Relaxed surfaces of ScCrC2 (Pnma)

Miller indices refer to the conventional cell with roughly a = 5.2 Å, b = 3.2 Å, c = 10.1 Å. A slab's termination, or an adsorbate's site, needn't be the most stable one. Unless it was free, the lattice is the bulk crystal's, which may come from another functional.

A (113) slab (40 C, 20 Cr and 20 Sc atoms, net moment 9.4 μB), relaxed in r2SCAN:
80
Lattice="6.1279 0 0 -1.1291 12.8364 0 0 0 24.7485" pbc="T T F"
C 4.996 12.42 7.296
Cr 1.985 5.545 7.493
C 0.748 6.924 7.594
C 5.353 0.521 7.724
Sc 5.232 5.337 7.742
Sc 2.723 8.238 8.032
C 1.14 9.757 7.99
C 1.227 4.048 8.227
C 4.444 9.717 8.214
Cr -0.193 11.021 8.18
Sc 2.899 11.383 8.245
C 4.716 3.218 8.284
Cr -0.214 8.44 8.304
C 3.267 6.11 8.625
Sc 1.482 1.173 8.677
Cr 4.694 1.696 9.029
C 0.726 11.986 9.474
Cr 0.23 3.709 9.724
Sc 3.177 3.982 9.741
C 5.272 5.215 9.999
Sc 1.111 6.484 10.112
C 3.175 1.573 10.162
C -0.45 8.068 10.161
Cr 4.189 9.586 10.213
C -0.029 1.79 10.277
Cr 4.25 6.761 10.283
C 2.775 8.187 10.37
C 3.07 11.128 10.444
Sc 1.201 9.77 10.455
Sc -1.077 12.33 10.865
Cr 1.932 12.643 10.946
C 1.366 4.318 11.051
Cr 4.689 1.964 11.726
C -0.821 10.234 11.66
Sc 1.593 2.179 11.862
C 3.571 3.482 12.059
C 3.906 6.36 12.206
Sc 5.489 4.804 12.253
Cr 2.507 7.836 12.281
C 0.539 12.679 12.337
C 4.46 0.157 12.411
Cr 2.492 5 12.468
C 1.093 6.477 12.542
Sc -0.49 8.032 12.496
C 1.427 9.355 12.69
Sc 3.406 10.657 12.887
Cr 0.31 10.872 13.022
C 5.82 2.602 13.088
C 3.633 8.519 13.697
Cr 3.067 0.194 13.802
Sc 6.076 0.506 13.883
C 1.928 1.708 14.305
Sc 3.798 3.066 14.293
C 2.224 4.649 14.378
Cr 0.81 3.25 14.535
Cr 0.749 6.076 14.465
C 5.028 11.047 14.471
C 5.449 4.769 14.588
Sc 3.887 6.353 14.637
C 1.824 11.263 14.586
C -0.274 7.622 14.75
Sc 1.822 8.855 15.007
Cr 4.769 9.128 15.024
C 4.273 0.85 15.274
Cr 0.305 11.14 15.719
C 1.731 6.726 16.124
Sc 3.517 11.663 16.072
Cr 5.213 4.397 16.444
Sc 2.1 1.453 16.503
C 0.555 3.12 16.534
C 3.772 8.789 16.522
C 0.282 9.619 16.465
Cr 5.191 1.816 16.569
Sc 2.276 4.599 16.717
C 3.858 3.079 16.758
Sc -0.233 7.499 17.007
C -0.354 12.315 17.024
C 4.251 5.913 17.154
Cr 3.014 7.291 17.256
C 0.003 0.416 17.452

A (101) slab (24 C, 12 Cr and 12 Sc atoms, net moment 2.9 μB), relaxed in r2SCAN:
48
Lattice="3.1954 0 0 0 11.1895 0 0 0 28.2999" pbc="T T F"
Sc 2.397 1.801 7.637
Sc 0.799 8.21 8.004
C 2.397 9.958 8.211
C 2.397 6.807 8.362
C 2.397 3.676 8.652
C 0.799 1.352 8.921
Cr 0.799 10.737 8.867
Cr 2.397 5.351 9.534
Cr 0.799 3.288 9.615
C 2.397 7.436 9.614
C 0.799 5.04 10.543
Cr 2.397 9.21 10.503
C 0.799 10.407 10.667
Sc 2.397 1.029 10.841
C 0.799 2.524 11.365
Sc 0.799 7.007 11.579
Sc 2.397 4.175 12.127
C 2.397 8.585 12.228
Sc 0.799 10.176 12.888
C 2.397 0.8 13.055
Cr 0.799 1.909 13.213
C 2.397 6.154 13.172
C 0.799 3.795 13.711
Cr 2.397 8.003 14.114
Cr 0.799 5.63 14.186
C 2.397 9.838 14.589
Cr 2.397 0.534 15.087
C 0.799 7.479 15.128
C 0.799 1.643 15.245
Sc 2.397 3.457 15.412
C 0.799 5.048 16.072
Sc 0.799 9.458 16.173
Sc 2.397 6.626 16.72
C 2.397 11.108 16.935
Sc 0.799 1.415 17.459
C 2.397 3.226 17.633
Cr 0.799 4.423 17.797
C 2.397 8.593 17.757
C 0.799 6.197 18.686
Cr 2.397 10.345 18.685
Cr 0.799 8.282 18.766
C 2.397 1.092 19.379
Cr 2.397 2.896 19.433
C 0.799 9.957 19.648
C 0.799 6.826 19.938
C 0.799 3.675 20.088
Sc 2.397 5.423 20.296
Sc 0.799 0.643 20.663

A (100) slab (16 C, 8 Cr and 8 Sc atoms, net moment 4.2 μB), relaxed in r2SCAN:
32
Lattice="3.1954 0 0 0 9.8927 0 0 0 26.9522" pbc="T T F"
C 2.397 7.194 8.317
Sc 0.799 5.796 8.747
Cr 2.397 9.017 8.772
C 0.799 0.036 9.284
C 2.397 4.312 9.739
C 2.397 7.246 9.73
Sc 2.397 1.398 10.457
Cr 0.799 3.92 10.679
Sc 0.799 8.533 11.257
Cr 2.397 6.058 11.374
C 0.799 2.408 11.609
C 0.799 5.101 12.074
C 2.397 0.118 12.248
C 2.397 7.464 12.608
Cr 0.799 0.971 13.029
Sc 2.397 3.521 13.084
Sc 0.799 6.372 13.868
Cr 2.397 8.922 13.923
C 0.799 2.429 14.345
C 0.799 9.774 14.704
C 2.397 4.791 14.878
C 2.397 7.485 15.343
Cr 0.799 3.834 15.578
Sc 2.397 1.359 15.695
Cr 2.397 5.972 16.273
Sc 0.799 8.494 16.495
C 0.799 2.647 17.222
C 0.799 5.58 17.213
C 2.397 9.857 17.668
Cr 0.799 0.875 18.18
Sc 2.397 4.097 18.205
C 0.799 2.698 18.635

A (001) slab (16 C, 8 Cr and 8 Sc atoms, net moment 3.4 μB), relaxed in r2SCAN:
32
Lattice="3.1954 0 0 0 5.2288 0 0 0 34.3796" pbc="T T F"
C 2.397 4.484 7.671
Cr 0.799 4.677 8.491
Sc 2.397 2.169 8.656
C 0.799 0.886 9.653
C 0.799 3.369 9.735
Sc 2.397 4.783 10.866
Cr 0.799 2.128 11.253
C 2.397 1.447 12.097
C 0.799 3.797 12.361
Cr 2.397 3.145 13.327
Sc 0.799 0.441 13.602
C 2.397 1.813 14.736
C 2.397 4.43 14.699
Sc 0.799 3.063 15.839
Cr 2.397 0.528 16.118
C 0.799 1.17 17.044
C 2.397 4.058 17.336
Cr 0.799 4.701 18.261
Sc 2.397 2.166 18.541
C 0.799 3.416 19.643
C 0.799 0.799 19.681
Sc 2.397 4.788 20.778
Cr 0.799 2.083 21.052
C 2.397 1.432 22.019
C 0.799 3.782 22.282
Cr 2.397 3.101 23.127
Sc 0.799 0.446 23.514
C 2.397 1.86 24.645
C 2.397 4.343 24.726
Sc 0.799 3.06 25.724
Cr 2.397 0.552 25.889
C 0.799 0.745 26.709

A (111) slab (32 C, 16 Cr and 16 Sc atoms, net moment 8.6 μB), relaxed in r2SCAN:
64
Lattice="6.1279 0 0 1.6663 10.2615 0 0 0 25.276" pbc="T T F"
C 5.672 7.841 7.505
Sc 1.497 9.194 7.579
Cr 4.77 9.449 7.711
C 5.599 3.866 8.132
Cr 6.869 6.369 8.192
Sc 3.847 6.609 8.269
C 4.405 0.15 8.674
C 2.224 5.036 8.69
C 3.215 10.031 8.701
C 5.396 5.06 8.77
C 1.864 7.644 9.055
Sc 3.748 3.522 9.249
Cr 0.98 3.889 9.327
C 1.856 2.319 9.48
Cr 3.08 0.791 9.879
Sc 6.095 1.091 9.894
Cr 3.017 8.779 10.112
Sc 6.138 8.445 10.156
C 4.152 7.204 10.386
Cr 5.255 5.691 10.719
C 4.189 1.937 10.845
Sc 2.27 5.977 10.876
C 6.718 4.292 11.226
C 4.462 9.69 11.289
C 1.626 9.381 11.36
C 3.866 4.509 11.452
Sc 2.192 2.848 11.848
C 6.395 6.882 11.769
Cr 5.329 3.128 11.929
C 0.289 1.597 12.188
Cr 1.431 0.038 12.505
Sc 4.43 0.35 12.554
Sc 4.493 7.738 12.722
Cr 1.365 8.05 12.771
C 2.506 6.491 13.089
Cr 3.594 4.96 13.347
Sc 6.732 5.24 13.428
C 2.528 1.206 13.507
C 5.058 3.579 13.824
C 2.835 8.969 13.916
C 6.128 8.66 13.987
C 2.206 3.796 14.05
Sc 0.525 2.111 14.4
C 4.734 6.151 14.431
Cr 3.668 2.397 14.557
C 4.772 0.885 14.89
Sc 4.451 9.905 15.12
Cr 7.573 9.571 15.164
Sc 2.828 6.997 15.382
Cr 5.844 7.297 15.397
C 0.939 5.769 15.796
Cr 1.815 4.199 15.949
Sc 5.175 4.566 16.027
C 0.932 0.444 16.221
C 3.528 3.028 16.506
C 0.572 3.052 16.586
C 4.518 7.938 16.602
C 7.375 8.318 16.575
Sc 5.076 1.479 17.007
Cr 2.054 1.719 17.084
C 3.325 4.222 17.144
Cr 5.819 8.901 17.565
Sc 2.964 9.156 17.697
C 3.252 0.247 17.771

A (104) slab (40 C, 20 Cr and 20 Sc atoms, net moment 4.5 μB), relaxed in r2SCAN:
80
Lattice="3.1954 0 0 0 23.1369 0 0 0 29.0357" pbc="T T F"
C 2.397 1.134 7.893
Sc 2.397 21.778 7.924
C 0.799 20.166 8.215
Cr 0.799 1.008 8.732
Sc 2.397 18.671 8.719
C 0.799 22.458 9.362
C 0.799 16.944 9.538
Sc 2.397 3.427 10.007
C 2.397 5.997 10.081
Cr 2.397 16.081 10.229
Cr 0.799 20.71 10.183
C 0.799 1.855 10.383
C 2.397 14.227 10.694
C 2.397 19.754 10.654
Cr 0.799 5.78 10.884
Sc 2.397 0.152 10.952
C 0.799 4.071 11.483
Cr 2.397 12.556 11.518
Sc 0.799 18.224 11.565
C 2.397 10.53 11.804
C 2.397 16.622 11.938
C 0.799 21.765 11.915
Sc 2.397 8.206 12.101
Sc 0.799 14.921 12.331
Cr 0.799 2.317 12.35
C 0.799 6.586 12.537
Cr 2.397 20.802 12.526
C 0.799 12.717 12.607
C 2.397 1.352 12.839
Cr 0.799 10.658 12.799
Sc 2.397 4.893 13.103
C 2.397 18.981 13.143
C 0.799 8.874 13.571
Cr 2.397 17.223 13.818
Sc 0.799 22.965 13.86
C 0.799 3.363 14.044
C 2.397 15.185 14.107
C 2.397 21.398 14.315
Cr 0.799 7.108 14.43
Sc 2.397 12.953 14.35
Cr 2.397 2.345 14.606
C 0.799 11.193 14.721
Sc 0.799 19.637 14.686
C 0.799 17.405 14.929
C 2.397 6.091 14.992
Sc 2.397 9.626 15.176
Cr 0.799 15.368 15.218
C 2.397 0.58 15.465
Sc 0.799 4.561 15.932
C 0.799 13.61 15.893
C 0.799 8.102 16.196
Cr 2.397 21.933 16.237
C 2.397 19.874 16.428
C 2.397 2.867 16.499
Cr 0.799 11.788 16.51
Cr 2.397 7.137 16.686
Sc 2.397 17.669 16.705
Sc 0.799 1.247 16.935
C 2.397 10.825 17.121
C 0.799 15.969 17.098
C 0.799 22.061 17.231
Sc 2.397 14.366 17.471
Cr 0.799 20.034 17.518
C 2.397 5.382 17.552
Sc 0.799 9.301 18.083
Cr 2.397 3.673 18.151
C 0.799 18.363 18.342
C 0.799 12.836 18.382
C 2.397 7.599 18.653
Cr 0.799 16.509 18.807
Cr 2.397 11.88 18.853
C 0.799 3.457 18.955
Sc 0.799 6.027 19.029
C 2.397 15.646 19.497
C 2.397 10.132 19.673
Cr 2.397 8.445 20.303
Sc 0.799 13.92 20.317
C 2.397 12.425 20.821
C 0.799 8.319 21.142
Sc 0.799 10.813 21.111

A (201) slab (40 C, 20 Cr and 20 Sc atoms, net moment 5.7 μB), relaxed in r2SCAN:
80
Lattice="3.1954 0 0 0 20.4646 0 0 0 27.8229" pbc="T T F"
C 2.397 3.926 8.074
C 2.397 7.507 8.232
Sc 0.799 8.931 8.234
C 2.397 17.475 8.243
Cr 2.397 19.307 8.268
C 0.799 20.276 8.538
Cr 0.799 3.826 8.885
C 2.397 10.61 8.872
Cr 2.397 5.829 9.05
Sc 2.397 13.396 8.966
Sc 0.799 16.238 8.981
Sc 2.397 1.409 9.346
C 2.397 7.774 9.619
C 2.397 17.821 9.623
Cr 0.799 11.127 9.727
C 0.799 5.307 9.985
C 0.799 2.599 10.221
C 0.799 12.829 10.251
C 2.397 15.162 10.293
Sc 0.799 19.274 10.813
Cr 2.397 9.28 10.934
Sc 2.397 4.037 11.339
Cr 0.799 14.564 11.25
C 2.397 0.513 11.411
C 0.799 10.379 11.396
Sc 0.799 6.923 11.457
Cr 2.397 16.834 11.546
Cr 0.799 1.51 11.912
Sc 2.397 12.119 11.994
C 2.397 18.52 12.375
C 2.397 8.277 12.466
C 0.799 16.118 12.482
C 0.799 3.278 12.759
C 2.397 5.721 12.802
C 0.799 13.485 12.84
Cr 2.397 20.224 13.339
Sc 0.799 9.677 13.492
Cr 0.799 4.968 13.664
C 0.799 0.838 13.767
Sc 2.397 14.924 13.876
Sc 0.799 17.777 13.947
C 2.397 11.398 14.056
Cr 2.397 7.268 14.158
Sc 2.397 2.559 14.331
Cr 0.799 12.477 14.484
C 0.799 6.516 15.021
C 2.397 19.216 14.983
C 2.397 8.958 15.064
C 2.397 16.583 15.341
C 0.799 3.959 15.357
C 0.799 14.181 15.448
Sc 0.799 0.117 15.829
Cr 2.397 10.726 15.91
Cr 0.799 15.867 16.277
C 2.397 1.857 16.426
Sc 2.397 5.314 16.366
C 0.799 11.724 16.412
Sc 0.799 8.199 16.484
Cr 2.397 18.137 16.573
Cr 0.799 2.956 16.888
Sc 2.397 13.427 17.01
C 0.799 17.539 17.529
C 2.397 9.638 17.602
C 2.397 19.872 17.572
C 2.397 6.93 17.837
Cr 2.397 1.109 18.096
C 0.799 4.462 18.204
C 0.799 14.879 18.199
Sc 0.799 10.827 18.477
Cr 0.799 6.408 18.773
Sc 2.397 16.462 18.842
Cr 2.397 8.41 18.938
Sc 0.799 19.305 18.857
C 0.799 1.626 18.951
C 2.397 12.424 19.285
Sc 2.397 3.306 19.589
C 0.799 4.73 19.591
Cr 0.799 13.394 19.555
C 0.799 15.226 19.58
C 0.799 8.31 19.749
